Relaxed surfaces of CaMn3Ti4O12 (Im-3)

Miller indices refer to the conventional cell with roughly a = 7.5 Å. A slab's termination, or an adsorbate's site, needn't be the most stable one. Unless it was free, the lattice is the bulk crystal's, which may come from another functional.

A (110) slab (4 Ca, 12 Mn, 48 O and 16 Ti atoms), relaxed in r2SCAN with the first 32 atoms held:
80
Lattice="7.4972 0 0 0 10.6026 0 0 0 25.0439" pbc="T T F"
O 0 0.579 11.085
O 3.749 5.88 11.085
Ti 1.874 0 11.159
Ti 5.623 0 11.159
Mn 0 2.651 11.159
Mn 3.749 2.651 11.159
O 0 4.723 11.234
Ti 1.874 5.301 11.159
Ti 5.623 5.301 11.159
Mn 0 7.952 11.159
Mn 3.749 7.952 11.159
O 3.749 10.024 11.234
O 2.336 1.577 12.233
O 5.161 1.577 12.233
O 1.412 6.879 12.233
O 6.085 6.879 12.233
O 2.231 4.303 12.811
O 5.266 4.303 12.811
O 1.518 9.604 12.811
O 5.979 9.604 12.811
O 0 2.725 13.231
O 3.749 8.026 13.231
Mn 0 0 13.81
Ca 3.749 0 13.81
Ti 1.874 2.651 13.81
Ti 5.623 2.651 13.81
Ca 0 5.301 13.81
Mn 3.749 5.301 13.81
Ti 1.874 7.952 13.81
Ti 5.623 7.952 13.81
O 3.749 2.576 14.389
O 0 7.877 14.389
O 1.659 4.333 7.631
O 5.839 4.333 7.631
O 2.09 9.634 7.631
O 5.407 9.634 7.631
O 3.749 2.41 7.931
O 0 7.711 7.931
Mn 3.749 0.187 8.32
Mn 0 5.488 8.319
Ti 1.912 2.819 8.488
Ti 5.585 2.819 8.488
Ti 1.837 8.12 8.488
Ti 5.661 8.12 8.488
Ca 0 0.017 8.634
O 0 2.308 8.563
Ca 3.749 5.318 8.634
O 3.749 7.609 8.563
O 2.156 0.93 9.526
O 5.341 0.93 9.526
O 1.592 6.231 9.526
O 5.905 6.231 9.526
O 2.309 3.646 10.108
O 5.188 3.646 10.108
O 1.44 8.947 10.108
O 6.058 8.947 10.108
O 1.534 0.933 14.772
O 5.963 0.933 14.772
O 2.214 6.234 14.772
O 5.283 6.234 14.772
O 1.446 3.689 15.374
O 6.051 3.689 15.374
O 2.303 8.99 15.374
O 5.194 8.99 15.374
Ti 1.781 0.186 16.433
Ti 5.716 0.186 16.433
Ti 1.967 5.487 16.433
Ti 5.53 5.487 16.433
Mn 3.749 2.556 16.535
Mn 0 2.788 16.519
Mn 0 7.857 16.535
Mn 3.749 8.089 16.519
O 3.749 0.302 16.573
O 0 5.604 16.573
O 3.749 4.656 16.739
O 0 9.957 16.739
O 1.607 1.735 17.292
O 5.891 1.735 17.292
O 2.142 7.037 17.292
O 5.355 7.037 17.292

A (100) slab (4 Ca, 12 Mn, 48 O and 16 Ti atoms), relaxed in r2SCAN with the first 28 atoms held:
80
Lattice="7.4972 0 0 0 7.4972 0 0 0 30.0144" pbc="T T F"
Ca 0 0 13.133
Mn 3.749 0 13.133
O 2.231 1.412 13.133
O 5.266 1.412 13.133
Mn 0 3.749 13.133
Mn 3.749 3.749 13.133
O 2.231 6.085 13.133
O 5.266 6.085 13.133
O 0 2.231 14.545
O 0 5.266 14.545
O 2.336 3.749 14.651
O 5.161 3.749 14.651
Ti 1.874 1.874 15.007
Ti 5.623 1.874 15.007
Ti 1.874 5.623 15.007
Ti 5.623 5.623 15.007
O 1.412 0 15.364
O 6.085 0 15.364
O 3.749 1.518 15.469
O 3.749 5.979 15.469
Mn 0 0 16.881
Mn 3.749 0 16.881
O 1.518 2.336 16.881
O 5.979 2.336 16.881
Mn 0 3.749 16.881
Ca 3.749 3.749 16.881
O 1.518 5.161 16.881
O 5.979 5.161 16.881
Ti 5.659 1.799 7.708
Ti 1.839 5.698 7.708
O 3.948 1.955 7.781
O 3.549 5.542 7.781
O 5.934 0.11 8.006
O 1.563 7.387 8.006
Mn 3.749 0 8.968
Mn 0 0 9.369
O 6.072 2.472 9.376
Ca 3.749 3.749 9.436
O 1.425 5.025 9.376
O 1.332 2.422 9.509
O 6.165 5.075 9.509
Mn 0 3.749 9.67
O 3.747 1.509 10.641
O 3.75 5.988 10.641
O 6.104 0.026 10.926
O 1.393 7.471 10.926
Ti 1.902 1.837 11.164
Ti 5.595 5.66 11.164
Ti 5.601 1.87 11.323
Ti 1.896 5.627 11.323
O 5.128 3.738 11.615
O 2.369 3.759 11.615
O 7.452 2.261 11.732
O 0.045 5.237 11.732
O 3.704 1.488 18.282
O 3.793 6.009 18.282
O 1.38 0.011 18.4
O 6.118 7.487 18.4
Ti 1.852 1.878 18.692
Ti 5.645 5.619 18.692
Ti 5.651 1.911 18.851
Ti 1.846 5.586 18.851
O 2.355 3.723 19.089
O 5.142 3.774 19.089
O 7.496 2.239 19.374
O 0.001 5.258 19.374
Mn 3.749 0 20.345
O 5.081 1.326 20.506
O 2.416 6.171 20.506
Ca 0 0 20.579
O 2.324 1.278 20.639
Mn 3.749 3.749 20.647
O 5.173 6.219 20.639
Mn 0 3.749 21.048
O 2.187 3.638 22.012
O 5.31 3.859 22.012
O 0.2 1.796 22.232
O 7.297 5.701 22.232
Ti 1.911 1.95 22.307
Ti 5.587 5.547 22.307

A (211) slab (8 Ca, 24 Mn, 96 O and 32 Ti atoms), relaxed in r2SCAN with the first 62 atoms held:
160
Lattice="10.6026 0 0 0 12.9855 0 0 0 28.168" pbc="T T F"
O 9.025 4.801 11.81
O 9.025 11.294 11.81
O 6.3 4.268 12.058
O 6.3 10.76 12.058
Mn 2.651 0 12.344
Mn 7.952 0 12.344
O 4.723 0.061 12.301
Ti 2.651 3.246 12.344
Ti 7.952 3.246 12.344
Mn 2.651 6.493 12.344
Mn 7.952 6.493 12.344
O 4.723 6.554 12.301
Ti 2.651 9.739 12.344
Ti 7.952 9.739 12.344
O 0.579 6.432 12.387
O 0.579 12.925 12.387
O 9.604 2.225 12.629
O 9.604 8.718 12.629
O 6.879 1.692 12.877
O 6.879 8.185 12.877
O 4.303 2.637 13.211
O 4.303 9.13 13.211
O 2.576 4.801 13.54
O 2.576 11.294 13.54
O 1.577 2.225 13.631
O 1.577 8.718 13.631
Ti 0 1.082 13.874
Ti 5.301 1.082 13.874
Ca 0 4.329 13.874
Mn 5.301 4.329 13.874
Ti 0 7.575 13.874
Ti 5.301 7.575 13.874
Ca 0 10.821 13.874
Mn 5.301 10.821 13.874
O 9.025 6.432 14.116
O 9.025 12.925 14.116
O 8.026 3.856 14.208
O 8.026 10.349 14.208
O 6.3 6.02 14.537
O 6.3 12.513 14.537
O 3.724 0.472 14.871
O 3.724 6.965 14.871
O 0.999 6.432 15.119
O 0.999 12.925 15.119
O 5.88 2.103 15.447
Mn 2.651 2.164 15.404
Mn 7.952 2.164 15.404
O 10.024 2.225 15.361
Ti 2.651 5.411 15.404
Ti 7.952 5.411 15.404
O 5.88 8.596 15.447
Mn 2.651 8.657 15.404
Mn 7.952 8.657 15.404
O 10.024 8.718 15.361
Ti 2.651 11.903 15.404
Ti 7.952 11.903 15.404
O 4.303 4.389 15.69
O 4.303 10.882 15.69
O 1.577 3.856 15.938
O 1.577 10.349 15.938
O 9.604 4.801 16.272
O 9.604 11.294 16.272
O 0.151 4.026 6.727
O 0.151 10.519 6.727
Ca 10.533 5.927 7.838
Ca 10.533 12.42 7.838
Ti 10.391 2.84 7.905
Ti 10.391 9.333 7.905
O 8.639 2.134 7.961
O 8.639 8.627 7.961
O 1.056 1.477 8.14
O 1.056 7.97 8.14
O 8.259 5.84 8.282
O 8.259 12.333 8.282
O 3.493 2.61 8.813
O 3.493 9.103 8.813
Mn 7.835 4.009 9.047
Mn 7.835 10.501 9.047
Mn 3.053 4.485 9.217
Mn 3.053 10.978 9.217
Ti 8.147 0.825 9.293
Ti 2.648 1.144 9.272
Ti 8.147 7.318 9.293
Ti 2.648 7.637 9.272
O 10.167 3.915 9.403
O 5.862 4.217 9.437
O 10.167 10.408 9.403
O 5.862 10.71 9.437
O 4.05 6.4 9.492
O 4.05 12.893 9.492
O 1.49 5.742 9.612
O 1.49 12.234 9.612
O 9.746 0.497 10.14
O 9.746 6.989 10.14
O 6.776 0.184 10.468
O 7.819 2.569 10.512
O 6.776 6.677 10.468
O 7.819 9.061 10.512
Ti 5.366 5.39 10.683
Ti 5.366 11.882 10.683
Ca 5.412 2.271 10.826
Ca 5.412 8.764 10.826
Mn 0.062 2.181 10.911
Ti 0.087 5.331 10.879
Mn 0.062 8.674 10.911
Ti 0.087 11.824 10.879
O 2.346 1.661 11.052
O 3.723 4.187 11.11
O 2.346 8.154 11.052
O 3.723 10.68 11.11
O 0.973 3.89 11.642
O 0.973 10.383 11.642
O 7.719 0.51 16.593
O 7.719 7.003 16.593
O 6.908 4.406 16.732
O 6.908 10.898 16.732
Ca 5.251 6.467 16.781
Ca 5.251 12.96 16.781
Ti 5.433 3.24 16.96
Ti 5.433 9.733 16.96
O 3.78 2.052 17.135
Ti 0.047 3.203 17.06
O 3.78 8.545 17.135
Ti 0.047 9.695 17.06
Mn 0.252 6.251 17.169
Mn 0.252 12.744 17.169
O 2.683 6.049 17.316
O 2.683 12.542 17.316
O 1.036 1.649 17.672
O 1.036 8.142 17.672
O 8.921 2.725 18.035
O 8.921 9.218 18.035
Ti 8.007 1.102 18.309
O 6.179 2.138 18.327
O 0.588 4.39 18.321
O 4.69 4.516 18.304
Mn 8.372 4.67 18.349
Ti 8.007 7.595 18.309
O 6.179 8.631 18.327
O 0.588 10.883 18.321
O 4.69 11.009 18.304
Mn 8.372 11.162 18.349
Ti 2.733 1.294 18.426
Mn 2.563 4.358 18.429
Ti 2.733 7.787 18.426
Mn 2.563 10.851 18.429
O 9.371 0.002 18.613
O 9.371 6.494 18.613
O 6.911 6.049 19.168
O 6.911 12.542 19.168
O 2.852 2.721 19.539
O 2.852 9.214 19.539
O 4.111 0.403 19.659
O 4.111 6.896 19.659
Ti 5.305 5.424 19.781
Ti 5.305 11.917 19.781
Mn 4.857 2.399 20.003
Mn 4.857 8.892 20.003
O 5.356 4.069 20.905
O 5.356 10.562 20.905

A (310) slab (10 Ca, 30 Mn, 120 O and 40 Ti atoms, net moment 1 μB), relaxed in r2SCAN with the first 74 atoms held:
200
Lattice="7.4972 0 0 0 23.7082 0 0 0 27.425" pbc="T T F"
O 1.518 3.711 11.513
O 5.979 3.711 11.513
O 2.231 15.565 11.513
O 5.266 15.565 11.513
O 0 11.662 11.701
O 3.749 23.516 11.701
Ti 1.874 0 12.252
Ti 5.623 0 12.252
Mn 0 5.927 12.252
Mn 3.749 5.927 12.252
Ti 1.874 11.854 12.252
Ti 5.623 11.854 12.252
Mn 0 17.781 12.252
Mn 3.749 17.781 12.252
O 0 0.192 12.803
O 3.749 12.046 12.803
O 1.518 8.143 12.99
O 5.979 8.143 12.99
O 2.231 19.997 12.99
O 5.266 19.997 12.99
O 3.749 4.041 13.112
O 0 15.895 13.112
O 2.336 1.665 13.183
O 5.161 1.665 13.183
O 1.412 13.519 13.183
O 6.085 13.519 13.183
Ti 1.874 3.556 13.437
Ti 5.623 3.556 13.437
Mn 0 9.483 13.437
Ca 3.749 9.483 13.437
Ti 1.874 15.41 13.437
Ti 5.623 15.41 13.437
Ca 0 21.337 13.437
Mn 3.749 21.337 13.437
O 1.412 5.447 13.692
O 6.085 5.447 13.692
O 2.336 17.301 13.692
O 5.161 17.301 13.692
O 0 3.072 13.762
O 3.749 14.926 13.762
O 1.518 10.823 13.884
O 5.979 10.823 13.884
O 2.231 22.677 13.884
O 5.266 22.677 13.884
O 3.749 6.92 14.072
O 0 18.774 14.072
Mn 0 1.185 14.622
Mn 3.749 1.185 14.622
Ti 1.874 7.112 14.622
Ti 5.623 7.112 14.622
Mn 0 13.04 14.622
Mn 3.749 13.04 14.622
Ti 1.874 18.967 14.622
Ti 5.623 18.967 14.622
O 0 7.305 15.173
O 3.749 19.159 15.173
O 2.231 3.402 15.361
O 5.266 3.402 15.361
O 1.518 15.256 15.361
O 5.979 15.256 15.361
O 3.749 11.153 15.482
O 0 23.007 15.482
O 2.336 8.778 15.553
O 5.161 8.778 15.553
O 1.412 20.632 15.553
O 6.085 20.632 15.553
Ca 0 4.742 15.808
Mn 3.749 4.742 15.808
Ti 1.874 10.669 15.808
Ti 5.623 10.669 15.808
Mn 0 16.596 15.808
Ca 3.749 16.596 15.808
Ti 1.874 22.523 15.808
Ti 5.623 22.523 15.808
Mn 0 3.302 7.935
Mn 3.749 4.08 8.022
O 0 1.329 8.206
O 2.426 5.831 8.35
O 5.071 5.831 8.35
O 3.749 13.143 8.274
O 1.475 17.791 8.347
O 6.022 17.791 8.347
O 1.983 3.198 8.518
O 5.514 3.198 8.518
O 1.856 22.98 8.734
O 5.642 22.98 8.734
Mn 3.749 7.119 8.772
O 1.919 11.102 8.786
O 5.578 11.102 8.786
Mn 0 18.894 8.767
Ti 1.827 1.022 8.874
Ti 5.67 1.022 8.874
Ca 0 7.175 8.924
Ti 2.004 12.983 8.9
Ti 5.493 12.983 8.9
Ca 3.749 18.806 8.891
O 3.749 1.19 8.962
O 0 12.746 9.021
O 1.535 14.859 8.986
O 5.962 14.859 8.986
O 2.396 8.362 9.181
O 5.101 8.362 9.181
O 1.286 20.243 9.225
O 6.211 20.243 9.225
O 0 4.842 9.251
Mn 3.749 10.3 9.291
O 3.749 16.571 9.393
Mn 0 22.009 9.546
Mn 0 10.861 9.562
Ti 1.843 16.529 9.634
Ti 5.654 16.529 9.634
Mn 3.749 22.547 9.741
Ti 1.833 4.822 9.892
Ti 5.664 4.822 9.892
O 3.749 4.617 10.341
O 0 16.771 10.447
O 0 8.864 10.5
O 3.749 20.671 10.525
O 1.546 1.181 10.676
O 5.951 1.181 10.676
O 2.329 12.99 10.725
O 5.168 12.99 10.725
O 1.427 6.389 10.842
O 6.07 6.389 10.842
O 2.339 18.321 10.895
O 5.158 18.321 10.895
Ti 1.93 8.438 11.019
Ti 5.567 8.438 11.019
Ca 0 14.372 10.964
Ti 1.854 20.118 11.007
Ti 5.643 20.118 11.007
Mn 3.749 14.394 11.108
Ca 3.749 2.328 11.182
Mn 0 2.32 11.401
O 3.749 7.777 11.447
O 2.383 10.161 11.377
O 5.115 10.161 11.377
O 1.414 22.117 11.366
O 6.083 22.117 11.366
O 0 19.718 11.538
O 1.401 12.482 16.042
O 6.096 12.482 16.042
O 2.312 0.723 16.061
O 5.185 0.723 16.061
O 2.227 6.042 16.316
O 5.27 6.042 16.316
O 0 10.115 16.318
O 3.749 22.016 16.263
O 1.443 18.023 16.354
O 6.054 18.023 16.354
O 0 2.414 16.514
O 3.749 13.977 16.522
Mn 0 19.854 16.912
Ti 1.883 2.302 17.012
Ti 5.615 2.302 17.012
Mn 3.749 8.593 17.049
Mn 3.749 20.07 17.026
Mn 0 8.24 17.071
Ti 1.852 14.277 17.169
Ti 5.645 14.277 17.169
O 0 14.395 17.417
O 3.749 2.385 17.601
O 2.336 10.534 17.805
O 5.161 10.534 17.805
O 1.636 22.532 17.824
O 5.862 22.532 17.824
O 2.267 16.016 17.916
O 5.231 16.016 17.916
Ca 3.749 0.011 18.02
O 0 6.289 17.99
Ca 0 12.061 18.044
Ti 1.912 6.051 18.103
Ti 5.585 6.051 18.103
Mn 3.749 12.238 18.052
Ti 1.823 17.716 18.128
Ti 5.674 17.716 18.128
O 3.749 18.275 18.05
O 1.643 4.111 18.268
O 5.854 4.111 18.268
O 2.047 7.979 18.444
O 5.45 7.979 18.444
O 1.654 19.874 18.421
O 5.843 19.874 18.421
Mn 0 23.69 18.448
O 2.056 13.136 18.566
O 5.441 13.136 18.566
O 1.411 1.469 18.651
O 6.086 1.469 18.651
O 0 17.682 18.661
O 3.749 5.766 18.844
Mn 0 2.999 18.92
Mn 3.749 3.811 18.935
Ti 1.988 9.596 19.281
Ti 5.509 9.596 19.281
Ti 1.804 21.414 19.261
Ti 5.694 21.414 19.261
O 0 9.879 19.495
O 3.749 21.776 19.573
O 0 21.838 19.891
O 3.749 9.699 20.028
